Relaxed structures: Fm-3m Pt(111) on P63/mmc Tm(10-10)

12 cells of Pt(111) on 4 of Tm(10-10), with [10-1] along [0001]; the film is strained by −1.3% and −1.8% in the plane and +2.4% along its normal. The learned potential PET-MAD placed the film on the substrate, for up to three pairs of terminations. DFT then relaxed up to 6 Å on each side of the interface, with the rest of the substrate held and the rest of the film rigid, and the same atoms of each slab alone.

The interface (Pt72Tm32), relaxed in r2SCAN+rVV10:
104
Lattice="0 5.4914 0 -14.1915 0 0 0 0 38.4" pbc="T T F"
Tm -12.429 4.117 7.008
Tm -8.881 4.117 7.008
Tm -5.333 4.117 7.008
Tm -1.786 4.117 7.008
Tm -10.656 1.368 8.164
Tm -7.108 1.368 8.164
Tm -3.56 1.368 8.164
Tm -0.012 1.368 8.164
Tm -10.65 4.117 10.14
Tm -7.102 4.117 10.14
Tm -3.554 4.117 10.14
Tm -0.006 4.117 10.14
Tm -12.423 1.37 11.246
Tm -8.875 1.37 11.246
Tm -5.327 1.37 11.246
Tm -1.779 1.37 11.246
Tm -12.416 4.094 13.296
Tm -8.869 4.117 13.344
Tm -5.32 4.138 13.3
Tm -1.774 4.115 13.344
Tm -14.173 1.331 14.267
Tm -10.666 1.332 14.265
Tm -7.078 1.409 14.268
Tm -3.569 1.408 14.268
Tm -14.171 4.003 16.516
Tm -10.652 4.004 16.487
Tm -7.079 4.228 16.526
Tm -3.552 4.227 16.497
Tm -8.877 1.366 17.249
Tm -1.779 1.375 17.251
Tm -12.411 1.222 17.431
Tm -5.315 1.515 17.431
Pt -12.382 3.843 18.644
Pt -5.286 4.378 18.651
Pt -7.712 3.177 19.005
Pt -2.906 3.184 19.022
Pt -10.001 5.036 19.011
Pt -0.618 5.041 18.997
Pt -7.379 0.419 19.261
Pt -3.181 0.427 19.308
Pt -10.278 2.302 19.31
Pt -0.281 2.307 19.267
Pt -12.406 0.709 19.943
Pt -5.312 2.015 19.944
Pt -9.232 0.691 21.576
Pt -2.135 2.036 21.581
Pt -9.212 3.461 21.628
Pt -2.116 4.758 21.627
Pt -13.946 3.451 21.743
Pt -6.851 4.768 21.741
Pt -4.476 0.629 21.946
Pt -14.051 0.69 21.91
Pt -6.956 2.037 21.912
Pt -11.572 2.097 21.946
Pt -4.44 3.458 21.916
Pt -11.535 4.759 21.916
Pt -1.385 0.676 24.127
Pt -8.481 2.05 24.128
Pt -1.382 3.419 24.061
Pt -8.478 4.799 24.06
Pt -10.803 0.677 24.18
Pt -6.111 0.667 24.192
Pt -3.708 2.049 24.181
Pt -13.206 2.059 24.192
Pt -10.808 3.427 24.178
Pt -6.113 3.43 24.169
Pt -13.208 4.787 24.169
Pt -3.712 4.791 24.178
Pt -12.391 0.677 26.465
Pt -7.66 0.677 26.465
Pt -2.93 0.677 26.465
Pt -10.025 2.05 26.465
Pt -5.295 2.05 26.465
Pt -0.565 2.05 26.465
Pt -12.391 3.422 26.465
Pt -7.66 3.422 26.465
Pt -2.93 3.422 26.465
Pt -10.025 4.795 26.465
Pt -5.295 4.795 26.465
Pt -0.565 4.795 26.465
Pt -13.966 0.677 28.77
Pt -9.236 0.677 28.77
Pt -4.506 0.677 28.77
Pt -11.601 2.05 28.77
Pt -6.871 2.05 28.77
Pt -2.14 2.05 28.77
Pt -13.966 3.422 28.77
Pt -9.236 3.422 28.77
Pt -4.506 3.422 28.77
Pt -11.601 4.795 28.77
Pt -6.871 4.795 28.77
Pt -2.14 4.795 28.77
Pt -10.812 0.68 31.116
Pt -6.082 0.68 31.116
Pt -1.351 0.68 31.116
Pt -13.178 2.053 31.116
Pt -8.447 2.053 31.116
Pt -3.716 2.053 31.116
Pt -10.812 3.425 31.116
Pt -6.082 3.425 31.116
Pt -1.351 3.425 31.116
Pt -13.178 4.798 31.116
Pt -8.447 4.798 31.116
Pt -3.716 4.798 31.116

The strained slab of Fm-3m Pt(111) alone (Pt72), relaxed in r2SCAN+rVV10:
72
Lattice="0 5.4914 0 -14.1915 0 0 0 0 25.6" pbc="T T F"
Pt -12.489 0.646 7.02
Pt -7.759 0.646 7.02
Pt -3.028 0.646 7.021
Pt -10.124 2.019 7.02
Pt -5.393 2.019 7.02
Pt -0.663 2.019 7.021
Pt -12.489 3.392 7.02
Pt -7.759 3.392 7.02
Pt -3.028 3.392 7.021
Pt -10.124 4.765 7.02
Pt -5.393 4.765 7.02
Pt -0.663 4.765 7.021
Pt -14.042 0.66 9.347
Pt -9.311 0.66 9.347
Pt -4.581 0.66 9.347
Pt -11.677 2.033 9.347
Pt -6.946 2.033 9.347
Pt -2.215 2.033 9.348
Pt -14.042 3.405 9.348
Pt -9.312 3.405 9.347
Pt -4.581 3.406 9.347
Pt -11.677 4.778 9.347
Pt -6.946 4.778 9.347
Pt -2.215 4.778 9.348
Pt -10.851 0.674 11.652
Pt -6.12 0.674 11.652
Pt -1.39 0.674 11.653
Pt -13.216 2.046 11.653
Pt -8.486 2.046 11.653
Pt -3.755 2.046 11.653
Pt -10.851 3.419 11.653
Pt -6.121 3.419 11.653
Pt -1.39 3.419 11.653
Pt -13.216 4.792 11.653
Pt -8.486 4.792 11.653
Pt -3.755 4.792 11.653
Pt -12.415 0.681 13.952
Pt -7.685 0.681 13.952
Pt -2.954 0.681 13.952
Pt -10.05 2.054 13.952
Pt -5.32 2.054 13.952
Pt -0.589 2.054 13.952
Pt -12.415 3.427 13.952
Pt -7.685 3.427 13.952
Pt -2.954 3.427 13.952
Pt -10.05 4.8 13.952
Pt -5.32 4.8 13.952
Pt -0.589 4.8 13.952
Pt -13.991 0.681 16.257
Pt -9.261 0.681 16.257
Pt -4.53 0.681 16.257
Pt -11.626 2.054 16.257
Pt -6.896 2.054 16.257
Pt -2.165 2.054 16.257
Pt -13.991 3.427 16.257
Pt -9.261 3.427 16.257
Pt -4.53 3.427 16.257
Pt -11.626 4.8 16.257
Pt -6.896 4.8 16.257
Pt -2.165 4.8 16.257
Pt -10.837 0.684 18.603
Pt -6.106 0.684 18.603
Pt -1.376 0.684 18.603
Pt -13.202 2.057 18.603
Pt -8.472 2.057 18.603
Pt -3.741 2.057 18.603
Pt -10.837 3.43 18.603
Pt -6.106 3.43 18.603
Pt -1.376 3.43 18.603
Pt -13.202 4.803 18.603
Pt -8.472 4.803 18.603
Pt -3.741 4.803 18.603
